Relaxed structures: Fd-3m LaRu2(110) on Fm-3m Au(111)

2 cells of LaRu2(110) on 11 of Au(111), with [001] along [2-31]; the film is strained by +1.8% and −4.6% in the plane and +2.6% along its normal. The learned potential PET-MAD placed the film on the substrate, for up to three pairs of terminations. DFT then relaxed up to 6 Å on each side of the interface, with the rest of the substrate held and the rest of the film rigid, and the same atoms of each slab alone.

The interface (55 Au, 20 La and 40 Ru atoms), relaxed in r2SCAN+rVV10:
115
Lattice="-1.4537 7.5535 0 -10.1757 -2.5178 0 0 0 38.4" pbc="T T F"
Au -10.174 -0.842 7.169
Au -7.267 -0.842 7.169
Au -4.36 -0.842 7.169
Au -8.721 1.676 7.169
Au -5.813 1.676 7.169
Au -2.906 1.676 7.169
Au -10.174 4.194 7.169
Au -7.267 4.194 7.169
Au -4.36 4.194 7.169
Au -1.452 4.194 7.169
Au -2.906 6.712 7.169
Au -8.722 -0.004 9.597
Au -5.814 -0.004 9.597
Au -2.907 -0.004 9.597
Au -10.176 2.514 9.597
Au -7.268 2.514 9.597
Au -4.361 2.514 9.597
Au -1.454 2.514 9.597
Au -8.722 5.032 9.597
Au -5.814 5.032 9.597
Au -2.907 5.032 9.597
Au -1.454 7.549 9.597
Au -8.722 -1.679 11.968
Au -10.176 0.839 11.968
Au -7.268 0.839 11.968
Au -4.361 0.839 11.968
Au -1.454 0.839 11.968
Au -8.722 3.357 11.968
Au -5.815 3.357 11.968
Au -2.907 3.357 11.968
Au -7.268 5.875 11.968
Au -4.361 5.875 11.968
Au -1.454 5.875 11.968
Au -5.855 1.7 14.236
Au -4.317 -0.827 14.306
Au -8.767 1.654 14.316
Au -2.872 1.715 14.348
Au -10.122 4.185 14.266
Au -7.229 4.228 14.325
Au -4.349 4.274 14.331
Au -2.88 6.755 14.348
Au -7.335 -0.843 14.374
Au -10.197 -0.745 14.378
Au -1.507 4.2 14.404
Au -9.964 -2.453 16.533
Au -5.73 0.084 16.53
Au -4.498 2.56 16.524
Au -7.396 2.405 16.649
Au -10.267 2.53 16.694
Au -2.858 0.181 16.785
Au -8.542 4.99 16.77
Au -5.756 5.116 16.947
Au -2.946 5.212 16.901
Au -8.549 -0.157 17.342
Au -1.434 2.633 17.25
Ru -0.975 0.343 18.839
Ru -5.957 -0.987 18.901
Ru -3.869 3.421 18.889
Ru -8.941 2.064 18.967
La -6.609 3.309 19.542
La -9.717 4.911 19.646
La -1.561 4.776 19.703
La -4.594 6.202 19.706
Ru -10.023 -0.188 19.847
Ru -2.541 1.734 19.979
Ru -7.608 0.243 20.121
Ru -4.865 1.033 20.112
Ru -5.743 -1.355 21.347
Ru -0.669 0.024 21.332
Ru -9.116 2.177 21.459
Ru -4.043 3.465 21.498
Ru -10.902 3.488 22.643
Ru -8.175 4.028 22.645
Ru -3.066 5.343 22.634
La -1.273 2.827 22.728
Ru -5.813 4.746 22.652
La -8.532 -0.999 22.781
La -3.436 0.292 22.791
La -6.369 1.557 22.761
Ru -5.868 -1.29 24.193
Ru -0.78 -0.031 24.193
Ru -9.13 1.857 24.177
Ru -4.042 3.116 24.177
Ru -10.075 -0.391 25.579
Ru -7.553 0.313 25.564
Ru -4.987 0.868 25.579
Ru -2.465 1.572 25.564
La -6.734 3.42 25.571
La -9.682 4.699 25.571
La -1.646 4.679 25.571
La -4.595 5.957 25.571
Ru -5.875 -1.322 26.955
Ru -0.787 -0.063 26.955
Ru -9.197 1.89 26.961
Ru -4.109 3.149 26.961
La -8.643 -1.027 28.232
La -3.555 0.232 28.232
La -6.496 1.583 28.234
La -1.408 2.842 28.234
Ru -10.854 3.438 28.387
Ru -5.766 4.697 28.387
Ru -8.298 4.046 28.544
Ru -3.21 5.305 28.544
Ru -6.01 -1.304 29.699
Ru -0.922 -0.045 29.699
Ru -9.179 1.863 29.692
Ru -4.091 3.122 29.692
Ru -7.59 0.295 30.814
Ru -2.502 1.554 30.814
Ru -10.118 -0.366 30.915
Ru -5.03 0.893 30.915
La -6.658 3.088 31.23
La -1.57 4.347 31.23
La -9.975 4.99 31.209
La -4.887 6.249 31.209

The strained slab of Fd-3m LaRu2(110) alone (20 La and 40 Ru atoms), relaxed in r2SCAN+rVV10:
60
Lattice="-1.4537 7.5535 0 -10.1757 -2.5178 0 0 0 25.6" pbc="T T F"
Ru -5.903 -0.658 6.614
Ru -0.81 0.582 6.596
Ru -9.292 2.125 6.739
Ru -4.05 3.449 6.751
La -1.621 4.647 6.981
La -6.715 3.451 7.187
La -9.708 5.043 7.372
La -4.602 6.319 7.365
Ru -9.976 -0.132 7.796
Ru -7.617 0.493 7.793
Ru -4.91 1.183 7.782
Ru -2.534 1.692 7.806
Ru -5.81 -1.248 8.984
Ru -0.721 -0.01 8.988
Ru -9.223 2.356 9.178
Ru -4.098 3.642 9.177
Ru -8.171 4.207 10.318
Ru -3.082 5.467 10.333
La -1.316 2.963 10.434
Ru -10.9 3.596 10.367
Ru -5.82 4.852 10.361
La -8.552 -0.875 10.491
La -3.469 0.385 10.491
La -6.405 1.701 10.452
Ru -5.852 -1.168 11.894
Ru -0.764 0.091 11.894
Ru -9.114 1.979 11.878
Ru -4.026 3.238 11.878
Ru -10.059 -0.269 13.281
Ru -7.537 0.435 13.265
Ru -4.971 0.99 13.281
Ru -2.449 1.694 13.265
La -6.718 3.541 13.273
La -9.666 4.82 13.273
La -1.63 4.8 13.273
La -4.579 6.079 13.273
Ru -5.859 -1.201 14.656
Ru -0.771 0.058 14.656
Ru -9.181 2.012 14.663
Ru -4.093 3.271 14.663
La -8.627 -0.906 15.933
La -3.539 0.353 15.933
La -6.48 1.705 15.935
La -1.392 2.964 15.935
Ru -10.838 3.559 16.088
Ru -5.75 4.818 16.088
Ru -8.282 4.167 16.246
Ru -3.194 5.426 16.246
Ru -5.994 -1.182 17.4
Ru -0.906 0.077 17.4
Ru -9.163 1.985 17.393
Ru -4.075 3.243 17.393
Ru -7.574 0.416 18.515
Ru -2.486 1.675 18.515
Ru -10.102 -0.245 18.616
Ru -5.014 1.014 18.616
La -6.642 3.21 18.932
La -1.554 4.469 18.932
La -9.959 5.111 18.911
La -4.871 6.37 18.911

The interface (55 Au, 20 La and 40 Ru atoms), relaxed in r2SCAN+rVV10:
115
Lattice="-1.4537 7.5535 0 -10.1757 -2.5178 0 0 0 38.4" pbc="T T F"
Au -10.174 -0.842 7.08
Au -7.267 -0.842 7.08
Au -4.36 -0.842 7.08
Au -8.721 1.676 7.08
Au -5.813 1.676 7.08
Au -2.906 1.676 7.08
Au -10.174 4.194 7.08
Au -7.267 4.194 7.08
Au -4.36 4.194 7.08
Au -1.452 4.194 7.08
Au -2.906 6.712 7.08
Au -8.722 -0.004 9.508
Au -5.814 -0.004 9.508
Au -2.907 -0.004 9.508
Au -10.176 2.514 9.508
Au -7.268 2.514 9.508
Au -4.361 2.514 9.508
Au -1.454 2.514 9.508
Au -8.722 5.032 9.508
Au -5.814 5.032 9.508
Au -2.907 5.032 9.508
Au -1.454 7.549 9.508
Au -8.722 -1.679 11.879
Au -10.176 0.839 11.879
Au -7.268 0.839 11.879
Au -4.361 0.839 11.879
Au -1.454 0.839 11.879
Au -8.722 3.357 11.879
Au -5.815 3.357 11.879
Au -2.907 3.357 11.879
Au -7.268 5.875 11.879
Au -4.361 5.875 11.879
Au -1.454 5.875 11.879
Au -4.38 4.18 14.095
Au -1.395 4.154 14.138
Au -2.907 1.696 14.228
Au -7.381 4.187 14.174
Au -2.928 6.788 14.234
Au -10.157 -0.789 14.304
Au -7.217 -0.808 14.28
Au -8.593 1.667 14.266
Au -10.197 4.34 14.266
Au -4.362 -0.834 14.366
Au -5.772 1.73 14.726
Au -10.184 2.6 16.35
Au -2.888 4.904 16.285
Au -5.866 4.227 16.391
Au -5.932 -0.79 16.743
Au -8.768 0.038 16.653
Au -0.93 0.518 16.665
Au -3.767 1.239 16.751
Au -9.663 4.95 17.531
Au -6.545 1.893 17.587
Au -1.398 3.118 17.666
Au -4.671 6.222 17.785
Ru -9.924 -1.023 19.086
Ru -7.394 -0.378 19.094
Ru -2.283 0.893 19.118
La -4.1 3.335 19.09
La -1.863 6.064 19.088
Ru -4.874 0.321 19.209
La -9.168 2.011 19.195
La -7.069 4.764 19.213
Ru -6.459 1.795 20.532
Ru -1.371 3.02 20.542
Ru -9.744 5.079 20.511
Ru -4.638 6.384 20.572
Ru -10.743 2.786 21.833
Ru -5.623 4.05 21.836
Ru -3.103 4.774 21.841
Ru -8.211 3.44 21.948
La -5.946 -0.979 21.997
La -8.867 0.282 21.996
La -0.842 0.285 21.975
La -3.766 1.603 22.008
Ru -6.568 1.905 23.243
Ru -1.448 3.158 23.248
Ru -9.798 4.993 23.29
Ru -4.733 6.275 23.316
Ru -10.114 -0.884 24.714
Ru -7.549 -0.328 24.73
Ru -5.027 0.375 24.714
Ru -2.461 0.93 24.73
La -9.296 2.223 24.722
La -4.208 3.482 24.722
La -7.157 4.761 24.722
La -2.069 6.02 24.722
Ru -6.613 1.92 26.121
Ru -1.525 3.179 26.121
Ru -9.874 5.067 26.105
Ru -4.787 6.326 26.105
La -9.018 0.418 27.547
La -3.93 1.677 27.547
La -6.085 -0.925 27.566
La -0.998 0.334 27.566
Ru -8.245 3.53 27.566
Ru -3.158 4.789 27.566
Ru -10.868 2.845 27.652
Ru -5.781 4.104 27.652
Ru -9.916 4.844 28.801
Ru -4.828 6.103 28.801
Ru -6.663 2.054 28.921
Ru -1.575 3.313 28.921
Ru -9.919 -0.922 30.243
Ru -4.831 0.337 30.243
Ru -7.64 -0.337 30.259
Ru -2.553 0.922 30.259
La -9.36 2.142 30.712
La -4.272 3.401 30.712
La -7.29 4.939 30.844
La -2.202 6.198 30.844
Ru -6.556 1.538 31.325
Ru -1.469 2.797 31.325
Ru -9.865 4.673 31.294
Ru -4.777 5.932 31.294

The strained slab of Fd-3m LaRu2(110) alone (20 La and 40 Ru atoms), relaxed in r2SCAN+rVV10:
60
Lattice="-1.4537 7.5535 0 -10.1757 -2.5178 0 0 0 25.6" pbc="T T F"
La -9.094 1.883 6.516
La -4.008 3.136 6.513
La -7.197 5.096 6.516
La -2.111 6.348 6.519
Ru -10.023 -0.926 7.139
Ru -7.472 -0.287 7.144
Ru -4.936 0.332 7.138
Ru -2.383 0.971 7.144
Ru -9.834 4.918 8.04
Ru -4.744 6.177 8.039
Ru -6.497 2.083 8.077
Ru -1.408 3.342 8.076
Ru -10.681 2.826 9.3
Ru -8.207 3.461 9.331
Ru -5.592 4.084 9.298
Ru -3.119 4.717 9.332
La -5.975 -1.019 9.649
La -0.889 0.239 9.649
La -8.882 0.369 9.664
La -3.794 1.628 9.664
Ru -6.528 1.966 10.899
Ru -1.44 3.224 10.9
Ru -9.803 4.962 10.936
Ru -4.716 6.219 10.936
Ru -10.085 -0.892 12.322
Ru -7.519 -0.337 12.338
Ru -4.997 0.367 12.322
Ru -2.431 0.922 12.338
La -9.266 2.215 12.33
La -4.178 3.473 12.33
La -7.127 4.752 12.33
La -2.039 6.011 12.33
Ru -6.583 1.911 13.729
Ru -1.495 3.17 13.729
Ru -9.845 5.058 13.713
Ru -4.757 6.317 13.713
La -6.056 -0.934 15.174
La -0.968 0.325 15.174
La -8.988 0.41 15.155
La -3.9 1.669 15.155
Ru -8.216 3.521 15.174
Ru -3.128 4.78 15.174
Ru -10.839 2.836 15.26
Ru -5.751 4.095 15.26
Ru -9.886 4.835 16.409
Ru -4.798 6.094 16.409
Ru -6.633 2.046 16.529
Ru -1.545 3.304 16.529
Ru -9.889 -0.931 17.851
Ru -7.611 -0.346 17.867
Ru -4.801 0.328 17.851
Ru -2.523 0.913 17.867
La -9.33 2.133 18.32
La -4.242 3.392 18.32
La -7.26 4.931 18.452
La -2.172 6.19 18.452
Ru -6.527 1.53 18.933
Ru -1.439 2.789 18.933
Ru -9.836 4.664 18.902
Ru -4.748 5.923 18.902

The interface (55 Au, 20 La and 40 Ru atoms), relaxed in r2SCAN+rVV10:
115
Lattice="-1.4537 7.5535 0 -10.1757 -2.5178 0 0 0 38.4" pbc="T T F"
Au -10.174 -0.842 6.946
Au -7.267 -0.842 6.946
Au -4.36 -0.842 6.946
Au -8.721 1.676 6.946
Au -5.813 1.676 6.946
Au -2.906 1.676 6.946
Au -10.174 4.194 6.946
Au -7.267 4.194 6.946
Au -4.36 4.194 6.946
Au -1.452 4.194 6.946
Au -2.906 6.712 6.946
Au -8.722 -0.004 9.373
Au -5.814 -0.004 9.373
Au -2.907 -0.004 9.373
Au -10.176 2.514 9.373
Au -7.268 2.514 9.373
Au -4.361 2.514 9.373
Au -1.454 2.514 9.373
Au -8.722 5.032 9.373
Au -5.814 5.032 9.373
Au -2.907 5.032 9.373
Au -1.454 7.549 9.373
Au -8.722 -1.679 11.745
Au -10.176 0.839 11.745
Au -7.268 0.839 11.745
Au -4.361 0.839 11.745
Au -1.454 0.839 11.745
Au -8.722 3.357 11.745
Au -5.815 3.357 11.745
Au -2.907 3.357 11.745
Au -7.268 5.875 11.745
Au -4.361 5.875 11.745
Au -1.454 5.875 11.745
Au -10.077 4.183 13.954
Au -7.201 4.214 14.021
Au -7.277 -0.689 14.054
Au -8.816 1.633 14.068
Au -4.331 4.129 14.092
Au -1.52 4.118 14.088
Au -2.964 6.707 14.093
Au -10.22 -0.844 14.196
Au -4.38 -0.808 14.216
Au -5.778 1.7 14.241
Au -2.922 1.638 14.435
Au -11.295 4.779 16.219
Au -8.56 5.304 16.236
Au -7.762 2.658 16.401
Au -10.446 2.146 16.546
Au -5.745 4.519 16.487
Au -3.002 4.999 16.485
Au -3.384 -0.281 16.822
Au -6.082 0.47 16.778
Au -8.827 -0.03 16.933
Au -1.392 1.81 16.863
Au -4.043 2.571 17.646
Ru -7.151 5.813 18.403
Ru -2.438 6.899 18.404
La -9.663 4.248 19.013
Ru -4.848 0.404 19.315
Ru -2.547 1.004 19.327
La -6.756 2.535 19.253
La -1.457 3.868 19.265
Ru -9.981 -0.947 19.384
Ru -7.623 -0.285 19.441
La -4.528 5.247 19.379
Ru -7.289 5.612 20.756
Ru -2.065 6.945 20.753
Ru -3.966 2.513 20.947
Ru -9.048 1.291 20.957
Ru -10.875 2.842 22.008
Ru -8.187 3.413 21.996
Ru -5.803 4.022 22.144
Ru -3.074 4.654 22.092
La -8.488 -1.687 22.235
La -3.41 -0.437 22.221
La -6.35 0.857 22.227
La -1.25 2.139 22.226
Ru -9.139 1.199 23.535
Ru -4.058 2.447 23.482
Ru -7.291 5.585 23.632
Ru -2.227 6.86 23.627
Ru -10.154 -0.999 24.981
Ru -7.632 -0.295 24.965
Ru -5.067 0.26 24.981
Ru -2.544 0.964 24.965
La -6.813 2.812 24.973
La -9.762 4.09 24.973
La -1.726 4.07 24.973
La -4.674 5.349 24.973
Ru -9.264 1.244 26.338
Ru -4.176 2.503 26.338
Ru -7.44 5.646 26.276
Ru -2.352 6.905 26.276
La -8.765 -1.619 27.717
La -3.678 -0.36 27.717
La -6.61 0.987 27.671
La -1.522 2.246 27.671
Ru -10.957 2.903 27.803
Ru -5.869 4.162 27.803
Ru -8.458 3.481 27.874
Ru -3.37 4.74 27.874
Ru -9.36 1.383 29.05
Ru -4.273 2.642 29.05
Ru -7.53 5.54 29.066
Ru -2.442 6.799 29.066
Ru -7.918 -0.178 30.324
Ru -2.83 1.081 30.324
Ru -10.262 -0.868 30.402
Ru -5.174 0.391 30.402
La -6.854 2.59 30.706
La -1.766 3.848 30.706
La -9.957 4.303 30.88
La -4.869 5.562 30.88
Ru -7.712 5.934 31.437
Ru -2.624 7.193 31.437

The strained slab of Fd-3m LaRu2(110) alone (20 La and 40 Ru atoms), relaxed in r2SCAN+rVV10:
60
Lattice="-1.4537 7.5535 0 -10.1757 -2.5178 0 0 0 26.88" pbc="T T F"
Ru -7.422 5.655 6.939
Ru -2.335 6.907 6.941
La -9.594 3.997 7.543
La -4.503 5.258 7.539
La -6.465 2.234 7.561
La -1.376 3.49 7.559
Ru -9.932 -1.192 8.084
Ru -7.616 -0.496 8.072
Ru -4.843 0.068 8.084
Ru -2.527 0.765 8.074
Ru -8.983 1.205 9.154
Ru -3.896 2.466 9.154
Ru -7.187 5.211 9.284
Ru -2.1 6.469 9.287
Ru -8.21 3.277 10.439
Ru -3.123 4.535 10.439
Ru -10.597 2.718 10.514
Ru -5.511 3.978 10.513
La -8.443 -1.757 10.737
La -3.356 -0.499 10.737
La -6.268 0.827 10.728
La -1.179 2.085 10.728
Ru -8.981 1.153 12.038
Ru -3.892 2.412 12.038
Ru -7.133 5.417 12.072
Ru -2.045 6.677 12.073
Ru -7.45 -0.444 13.448
Ru -2.362 0.815 13.448
Ru -9.972 -1.148 13.463
Ru -4.885 0.111 13.463
La -6.631 2.662 13.456
La -9.58 3.941 13.455
La -1.544 3.921 13.456
La -4.492 5.2 13.455
Ru -9.082 1.095 14.821
Ru -3.994 2.354 14.821
Ru -7.258 5.497 14.759
Ru -2.17 6.756 14.759
La -8.583 -1.768 16.2
La -3.496 -0.509 16.2
La -6.428 0.838 16.154
La -1.34 2.097 16.154
Ru -10.775 2.754 16.286
Ru -5.687 4.013 16.286
Ru -8.276 3.331 16.356
Ru -3.188 4.59 16.356
Ru -9.178 1.234 17.533
Ru -4.09 2.493 17.533
Ru -7.348 5.391 17.549
Ru -2.26 6.65 17.549
Ru -7.736 -0.328 18.807
Ru -2.648 0.931 18.807
Ru -10.08 -1.017 18.885
Ru -4.992 0.242 18.885
La -6.672 2.44 19.189
La -1.584 3.699 19.189
La -9.775 4.154 19.362
La -4.687 5.413 19.362
Ru -7.529 5.784 19.919
Ru -2.442 7.043 19.919
